Relaxed structures: amorphous Ge53Ti22Zr19Nb6 oxide

A learned potential made each cell by melting and quenching, and DFT then relaxed it at 0 K.

A cell of the glass, with its volume free (Ge17Nb2O65Ti7Zr6), relaxed in r2SCAN+rVV10:
97
Lattice="10.8488 0 0 0 10.8488 0 0 0 10.8488" pbc="T T T"
O 10.276 10.61 0.134
O 10.607 7.854 0.163
Zr 8.37 1.541 0.325
O 5.948 8.414 0.355
Ge 2.896 9.221 0.428
O 3.301 7.614 0.813
O 7.324 10.73 0.964
O 2.701 4.488 1.07
O 4.166 10.293 1.097
O 9.516 5.404 1.243
O 2.749 1.806 1.3
Zr 5 6.663 1.396
O 7.165 2.541 1.604
Ge 5.877 9.931 1.561
O 1.733 9.964 1.56
O 9.79 1.393 1.797
Ti 10.416 7.264 1.868
Ge 10.838 10.546 1.88
O 6.631 5.631 2.182
O 1.109 6.482 2.247
O 0.648 3.678 2.523
Ge 8.265 5.267 2.521
O 10.163 9.034 2.512
Ge 1.999 5.01 2.586
O 5.595 0.396 2.847
O 5.583 8.412 2.75
Zr 2.864 0.515 2.903
O 3.824 5.792 2.906
Ge 6.781 1.712 3.09
O 0.748 0.687 3.196
O 8.962 6.8 3.212
Nb 10.269 2.588 3.293
O 8.842 3.873 3.423
O 8.279 1.179 3.963
O 2.924 1.962 4.279
O 6.065 2.802 4.252
O 2.123 4.728 4.375
Ge 6.146 8.059 4.41
O 7.747 8.771 4.421
O 3.438 10.154 4.384
Ti 4.155 5.691 4.731
O 0.157 6.973 4.688
O 5.935 6.351 4.882
Ge 9.312 7.566 4.856
O 0.042 2.585 5.041
Ge 2.677 3.297 5.314
O 3.115 6.992 5.339
O 5.992 0.417 5.517
O 9.834 9.171 5.484
Zr 8.202 10.614 5.483
O 4.245 4.065 5.56
Ge 4.545 10.245 5.711
O 5.312 8.681 5.788
Ge 1.448 7.124 5.855
Ti 6.184 2.396 6.037
O 8.475 6.62 6.037
O 9.977 0.536 6.34
O 1.493 8.785 6.46
O 7.24 3.787 6.722
Ti 0.212 1.97 6.779
O 1.849 3.034 6.85
Ti 0.079 9.764 6.926
O 1.156 5.914 7.037
O 7.597 1.447 7.052
Zr 6.991 5.874 7.148
O 7.808 9.671 7.188
O 4.836 2.2 7.27
O 3.853 10.431 7.297
O 1.185 0.417 7.665
O 10.122 3.142 7.737
O 5.086 5.275 7.673
Ti 8.169 3.018 8.341
O 6.581 7.444 8.331
Zr 0.909 4.577 8.44
Ge 7.559 10.81 8.437
O 10.478 9.017 8.467
Ge 2.671 10.791 8.498
O 8.069 4.979 8.662
Ti 5.135 1.757 8.961
O 5.95 0.087 9.112
O 8.767 1.025 9.172
Ge 4.434 5.021 9.222
O 2.692 4.959 9.296
O 6.748 2.566 9.39
O 3.326 1.232 9.487
O 10.545 5.573 9.551
O 2.395 9.453 9.606
O 8.151 9.287 9.75
O 1.111 2.907 9.84
Ge 7.037 7.861 9.915
O 4.484 3.343 9.968
Ge 9.905 9.143 10.089
O 8.927 3.402 10.332
Ge 9.003 5.221 10.274
O 5.268 5.916 10.445
O 8.084 6.726 10.695
Nb 2.674 2.981 10.75

A cell of the glass, with its volume free (Ge17Nb2O65Ti7Zr6), relaxed in r2SCAN+rVV10:
97
Lattice="11.0318 0 0 0 11.0318 0 0 0 11.0318" pbc="T T T"
O 1.763 2.935 0.05
Zr 8.513 1.797 0.27
O 1.963 8.635 0.344
O 10.785 1.194 0.464
O 9.322 3.593 0.501
Ti 3.43 3.163 0.62
Zr 2.036 6.464 0.602
O 7.047 5.726 0.686
Ti 9.046 9.438 0.678
Zr 9.077 5.49 0.763
O 6.741 2.541 1.046
O 3.332 4.945 1.148
Zr 5.261 5.981 1.275
O 7.623 8.933 1.636
O 10.684 9.625 1.706
O 3.959 1.896 1.818
O 8.852 0.659 1.947
O 1.656 0.174 2.15
Ti 10.609 0.381 2.211
O 9.736 6.577 2.337
O 1.965 7.23 2.386
Nb 1.951 9.149 2.427
O 5.379 7.437 2.514
Ge 6.57 3.142 2.634
O 3.681 9.58 2.792
Ge 2.762 1.307 2.924
O 7.953 4.236 2.868
O 5.263 4.395 2.935
Ge 6.709 8.457 3.023
O 1.96 2.77 3.437
O 10.507 3.876 3.581
O 6.13 9.918 3.759
O 10.878 1.043 3.904
O 6.326 1.994 3.893
Ge 9.648 7.118 3.998
O 7.718 7.382 3.986
O 1.43 9.141 4.181
O 3.474 0.599 4.347
Ge 0.452 2.64 4.339
Ge 8.935 4.098 4.319
O 9.757 8.916 4.309
Ge 4.531 10.156 4.437
Ge 4.861 4.592 4.76
O 0.178 6.773 4.822
O 3.816 5.972 4.887
O 8.966 5.68 5.072
O 8.246 10.833 5.099
O 8.561 2.633 5.197
O 4.134 3.131 5.386
Nb 7.234 1.222 5.459
O 6.44 4.932 5.463
O 3.765 9.052 5.534
Ge 1.085 8.047 5.555
O 5.822 7.588 5.687
O 5.363 0.347 5.769
Ti 7.26 6.619 5.807
Ti 9.44 9.643 5.934
O 0.531 2.946 6.023
Ge 4.037 7.341 6.05
Ti 3.926 1.505 6.264
O 8.674 8.022 6.418
O 0.235 9.305 6.499
O 2.283 7.347 6.584
O 2.397 0.584 6.759
O 10.305 0.572 6.881
O 7.402 1.266 7.322
O 8.903 3.983 7.375
Ti 0.841 10.961 7.469
Zr 10.42 2.711 7.651
O 4.517 6.727 7.72
O 4.694 1.969 7.825
O 7.419 6.383 7.77
O 8.515 9.843 8.038
O 10.682 7.062 8.201
Ge 7.918 4.82 8.482
Zr 8.877 7.752 8.534
O 0.827 1.526 8.725
O 0.354 4.175 8.672
Ge 8.139 0.39 8.779
O 3.462 8.994 9.042
O 0.756 9.894 9.021
O 6.546 3.961 9.056
Ge 3.609 7.238 9.078
O 9.179 1.798 9.204
Ge 5.711 2.422 9.153
Ge 0.326 5.794 9.183
O 2.057 6.403 9.427
O 8.919 5.691 9.655
O 6.729 1.138 9.808
Ge 2.179 9.713 9.996
O 4.521 3.017 10.295
Ge 1.126 1.444 10.432
O 9.168 8.108 10.54
O 8.577 10.746 10.52
O 2.496 0.309 10.574
O 4.167 6.878 10.745
O 0.168 5.904 10.993

A cell of the glass, with its volume free (Ge17Nb2O65Ti7Zr6), relaxed in r2SCAN+rVV10:
97
Lattice="10.9665 0 0 0 10.9665 0 0 0 10.9665" pbc="T T T"
Ti 0.281 4.801 0.186
O 3.132 7.498 0.26
O 10.909 8.705 0.26
O 7.751 0.452 0.372
O 2.088 0.517 0.532
O 6.048 2.73 0.537
Ge 8.49 4.629 0.465
O 3.117 3.198 0.698
O 8.796 2.855 0.95
O 5.764 8.272 0.96
O 4.844 5.38 1.112
Ge 4.724 3.616 1.307
O 9.837 5.502 1.274
O 1.386 5.717 1.324
Nb 1.666 2.146 1.387
Zr 7.27 9.695 1.422
Ge 7.259 1.809 1.457
O 8.307 7.833 1.535
Ge 9.984 8.386 1.698
Zr 6.603 6.62 1.939
O 10.768 1.11 1.959
O 7.332 4.674 2.046
Zr 3.22 6.453 2.011
O 0.307 3.523 2.193
O 6.249 0.38 2.302
O 9.331 9.928 2.421
Ge 9.792 2.519 2.739
O 10.847 7.463 2.848
O 2.406 1.984 3.017
O 4.723 3.212 2.967
O 8.053 1.962 3.059
Zr 0.332 5.48 3.223
O 5.082 6.659 3.249
O 1.042 9.863 3.189
O 3.014 8.064 3.289
O 6.679 9.117 3.373
Ge 10.6 10.885 3.406
O 2.368 5.249 3.461
O 9.46 4.123 3.729
O 7.758 6.436 3.731
Ge 7.777 4.611 3.888
Ti 6.217 10.749 4.112
Ge 1.542 8.493 4.23
O 10.27 1.526 4.291
Ti 3.723 2.427 4.349
Ti 4.802 7.863 4.638
O 5.35 1.4 4.685
O 4.622 9.831 4.744
O 6.542 3.772 4.757
O 1.014 6.93 4.877
O 10.197 10.292 5.132
O 0.466 4.492 5.204
O 7.481 0.42 5.393
O 2.831 1.127 5.413
O 3.557 3.777 5.459
Ge 7.836 6.957 5.48
Zr 2.487 5.456 5.609
Ti 6.734 2.226 5.715
O 8.31 5.26 5.748
O 3.741 7.018 5.708
O 6.27 7.583 5.75
O 2.045 9.313 5.735
O 9.106 8.088 5.822
Ge 3.3 10.505 5.815
Nb 9.455 0.705 6.145
O 8.691 2.604 6.127
Ti 9.935 4.297 6.196
O 10.197 5.92 7.146
O 5.734 2.164 7.233
O 4.183 10.48 7.326
O 10.623 1.178 7.442
O 2.105 5.428 7.541
Ge 9.164 8.558 7.514
O 8.65 10.268 7.602
O 10.879 3.663 7.829
Ge 4.967 0.866 8.137
Ge 0.523 5.375 8.178
O 8.019 7.353 8.153
O 10.623 8.529 8.454
O 6.283 0.059 8.935
O 8.3 1.812 9.005
O 3.667 1.371 9.233
O 1.728 10.009 9.232
Zr 10.215 2.306 9.253
O 5.498 7.564 9.347
Ti 7.999 0.106 9.408
Ge 7.228 7.503 9.701
O 0.66 5.917 9.804
Ge 0.087 9.657 9.751
O 10.102 0.167 9.871
O 9.48 4.289 9.977
Ge 2.926 0 10.065
O 7.809 9.092 10.286
O 4.314 10.003 10.492
O 0.669 2.97 10.635
Ge 4.51 8.281 10.61
O 7.369 6.039 10.812

A cell of the glass, with its volume free (Ge17Nb2O65Ti7Zr6), relaxed in r2SCAN+rVV10:
97
Lattice="10.8824 0 0 0 10.8824 0 0 0 10.8824" pbc="T T T"
Nb 9.24 7.714 0.099
O 7.232 0.419 0.28
O 9.798 9.451 0.342
O 5.131 9.101 0.446
O 2.557 10.604 0.428
O 8.435 5.409 0.518
Ge 8.253 1.754 0.612
O 4.152 6.792 0.671
O 2.917 4.323 0.824
O 7.418 7.975 0.824
O 1.237 1.819 0.974
Zr 0.449 10.654 1.038
Zr 3.201 8.704 1.062
O 9.8 1.277 1.32
Ge 2.816 2.568 1.361
O 10.38 4.074 1.618
O 5.68 4.765 1.63
Zr 6.798 9.849 1.572
Ge 4.057 5.414 1.716
O 9.936 7.088 1.806
O 7.465 2.632 1.911
Ge 9.324 5.459 2.043
O 1.236 9.114 2.174
O 4.327 2.374 2.291
Ti 10.869 2.395 2.475
Ti 5.938 3.247 2.591
O 8.458 10.086 2.721
O 1.835 2.934 3.001
O 3.614 8.317 2.962
O 0.467 0.437 3.128
O 5.733 10.261 3.162
O 3.739 5.437 3.447
O 8.558 5.228 3.581
O 3.26 0.361 3.732
Ge 0.815 9.696 3.805
O 9.801 2.629 3.92
Ti 2.725 1.905 4.323
O 6.178 3.584 4.344
Ge 8.668 9.499 4.332
Zr 4.304 9.578 4.296
O 7.486 8.164 4.392
O 10.314 8.896 4.486
Ge 9.389 4.134 4.679
O 0.093 4.773 5.04
Ge 3.823 6.321 4.987
O 2.038 9.372 5.007
O 5.023 7.619 5.144
O 2.1 6.576 5.314
O 3.874 2.7 5.436
O 1.41 1.57 5.564
O 8.45 10.607 5.683
Ge 5.588 2.767 5.797
O 6.222 1.163 5.851
O 8.345 4.006 6.037
Ge 6.875 7.775 5.995
Ge 1.076 5.531 6.265
O 3.992 9.893 6.404
O 4.113 5.408 6.462
O 8.685 7.769 6.671
O 6.431 9.27 6.834
O 6.795 6.238 6.857
Ti 2.124 9.631 6.892
Ge 1.093 2.407 7.022
Nb 7.404 0.295 7.196
O 1.729 4.098 7.174
O 0.55 10.514 7.205
O 5.807 3.59 7.334
O 10.302 2.414 7.408
O 0.101 6.298 7.477
Ge 8.811 3.316 7.578
Ge 5.486 5.301 7.558
O 1.963 8.138 7.745
O 7.741 2.031 7.885
Ti 9.204 6.876 8.038
Ge 4.882 9.743 7.95
O 5.919 0.162 8.449
O 2.092 1.983 8.415
O 8.95 4.791 8.541
O 8.783 10.588 8.477
Ge 10.425 10.141 8.585
O 3.175 10.402 8.594
O 4.975 8.208 8.774
O 10.327 8.38 8.914
O 2.424 5.831 9.165
Ti 1.22 7.171 9.201
O 5.413 5.564 9.269
O 7.947 7.304 9.406
Zr 2.357 3.914 9.455
Ge 2.442 0.652 9.736
O 0.596 0.119 9.783
O 0.532 3.835 9.942
O 10.427 6.321 10.084
O 8.775 2.851 10.253
Ti 9.703 4.438 10.298
Zr 5.879 7.331 10.273
O 3.309 2.135 10.468
O 1.756 8.062 10.625

A cell of the glass, with its volume free (Ge17Nb2O65Ti7Zr6), relaxed in r2SCAN+rVV10:
97
Lattice="11.0761 0 0 0 11.0761 0 0 0 11.0761" pbc="T T T"
O 2.642 3.093 0.145
Ge 4.939 0.157 0.241
O 1.176 7.898 0.227
O 6.324 1.273 0.312
O 1.513 0.58 0.486
O 6.42 4.282 0.496
O 5.87 9.791 0.538
Zr 7.602 8.501 0.746
O 4.072 6.072 0.953
O 9.469 8.111 1.215
Ge 1.689 2.126 1.302
O 10.668 5.574 1.284
Ge 11.005 7.293 1.255
O 0.107 2.764 1.62
Nb 7.391 0.316 1.704
O 4.22 0.603 1.786
Zr 5.566 5.279 1.991
O 6.52 7.219 1.992
O 9.228 0.611 2.084
Zr 10.427 4.204 2.684
O 7.175 9.743 2.67
O 2.508 2.305 2.846
O 0.686 7.605 2.835
O 6.955 1.524 3.012
Ge 4.193 1.865 3.013
O 5.097 3.418 3.045
O 7.287 4.822 3.209
Zr 5.843 8.417 3.626
Ge 9.638 1.203 3.68
O 9.081 2.893 3.749
O 4.863 6.298 3.834
O 0.266 0.865 3.886
O 9.661 6.054 3.904
O 4.166 9.429 3.859
O 0.715 4.226 4.066
Ge 10.712 7.527 4.189
O 9.551 8.817 4.284
Zr 6.834 2.988 4.416
Ge 8.001 5.854 4.434
O 4.851 1.173 4.494
O 7.217 7.333 4.87
O 8.806 0.359 4.981
O 2.516 0.003 5.27
Ti 4.251 10.56 5.271
Ge 4.319 5.781 5.424
Ge 0.886 0.448 5.489
Ge 1.622 4.012 5.505
O 6.095 9.512 5.451
O 2.793 2.72 5.567
O 7.875 4.566 5.617
O 2.599 5.525 5.645
O 0.502 7.378 5.641
Ti 9.377 9.891 5.728
O 5.086 4.172 5.859
O 7.096 2.144 6.17
O 11.065 10.213 6.242
O 0.379 1.836 6.436
O 4.73 7.175 6.393
Ti 6.793 8.254 6.656
Ge 4.026 2.981 6.805
O 0.784 4.271 7.027
O 8.371 9.016 6.978
O 3.973 9.789 7.022
O 9.768 5.92 7.076
O 4.756 1.416 7.183
Zr 0.713 6.382 7.306
Ti 8.465 4.893 7.405
O 7.17 6.403 7.357
Ge 6.448 1.673 7.708
O 9.216 3.208 7.763
O 2.311 7.573 7.781
Ti 4.027 8.267 7.84
Nb 10.869 2.451 8.165
O 3.411 3.777 8.197
O 5.926 8.296 8.33
O 7.355 0.427 8.527
O 1.734 1.767 8.884
O 6.138 2.957 8.867
O 0.043 7.418 8.866
O 10.114 0.913 9.02
Ge 6.625 6.577 9.032
O 1.428 10.034 9.236
O 7.756 5.005 9.28
O 5.064 5.852 9.344
O 0.325 3.742 9.462
Ti 1.475 8.247 9.538
Ti 2.161 3.736 9.59
Ge 8.54 0.774 9.819
O 2.289 5.6 9.826
Ge 2.108 0.398 9.909
O 3.535 8.108 9.854
O 3.881 0.235 9.955
Ge 7.15 3.571 10.176
O 7.461 7.42 10.269
Ge 3.742 6.423 10.376
O 8.464 2.434 10.496
O 8.37 10.604 11.04

A cell of the glass, with its volume free (Ge17Nb2O67Ti7Zr7), relaxed in r2SCAN+rVV10:
100
Lattice="11.3183 0 0 0 11.3183 0 0 0 11.3183" pbc="T T T"
O 5.061 1.07 0.019
O 9.654 9.788 -0.001
O 8.462 2.798 0.052
Zr 2.075 8.437 0.107
O 3.949 8.94 0.137
O 6.488 7.578 0.18
O 3.165 3.949 0.397
O 10.579 1.196 0.494
Ge 1.698 3.066 0.475
O 2.15 1.352 0.719
Ge 6.406 0.346 0.758
Ge 5.37 8.583 1.044
O 6.388 9.983 1.299
Nb 9.899 2.902 1.437
O 0.406 3.534 1.535
O 1.634 7.005 1.464
O 5.641 3.093 1.572
Ge 9.629 9.135 1.645
O 9.082 7.536 1.675
O 9.233 4.552 1.938
O 7.067 0.949 2.274
O 0.009 8.986 2.309
Ge 2.211 0.784 2.354
O 6.857 5.653 2.468
O 4.872 7.878 2.549
O 2.619 10.414 2.736
O 9.09 10.309 2.774
Ge 5.993 4.121 2.859
Ge 0.803 7.329 2.94
O 0.551 0.407 2.985
O 9.756 2.13 3.074
Zr 8.776 6.143 3.077
O 3.014 1.999 3.301
Ge 7.583 11.003 3.366
O 10.893 6.339 3.61
Ge 1.047 9.971 3.579
O 4.795 5.085 3.706
Ti 5.673 6.742 3.691
O 7 3.394 4.089
O 1.631 8.338 4.108
O 7.408 7.409 4.19
O 6.515 9.938 4.185
Zr 10.62 1.14 4.625
O 8.41 0.573 4.651
Ti 2.549 2.711 4.941
O 9.123 5.197 4.973
O 0.028 10.424 4.989
O 2.539 4.494 5.081
O 0.829 2.193 5.186
O 5.221 7.084 5.485
O 10.048 8.015 5.61
Ti 6.997 8.856 5.649
Zr 7.924 3.744 5.74
Ti 10.531 6.284 5.795
O 9.337 2.353 6.017
O 0.924 6.188 6.128
O 3.649 2.112 6.232
O 8.29 9.994 6.277
Ti 8.242 0.76 6.482
O 6.861 1.967 6.581
Ge 2.442 5.334 6.643
O 5.58 9.452 6.635
O 10.268 0.341 6.823
Zr 10.518 9.514 6.764
O 6.727 4.775 7.021
O 7.302 7.376 7.01
O 4.218 4.687 7.125
Nb 5.433 6.167 7.113
O 3.183 6.932 7.204
O 0.952 8.963 7.443
O 9.837 6.12 7.52
Zr 5.05 2.325 7.625
O 1.593 4.426 7.893
O 1.135 1.623 8.015
O 5.031 0.453 8.143
Ge 2.366 8.205 8.136
Ge 8.594 7.133 8.181
Ge 5.109 10.051 8.185
Ge 10.773 1.284 8.279
O 8.054 0.268 8.388
O 9.207 8.809 8.533
O 3.522 9.454 8.58
O 9.558 2.416 8.793
Ge 1.935 3.007 8.801
O 5.367 6.914 8.861
O 3.639 2.742 9.177
O 6.465 9.603 9.314
O 10.602 11.144 9.306
O 6.415 2.643 9.376
Ti 8.13 10.205 9.5
O 8.04 6.361 9.642
O 1.857 7.577 9.694
Ti 8.04 2 9.843
O 0.925 3.1 10.221
Ge 6.383 6.403 10.231
O 5.726 4.921 10.74
O 7.723 0.306 10.83
Zr 4.891 3.151 11.039
Ge 10.961 11.046 11.037
O 1.09 10.151 11.292
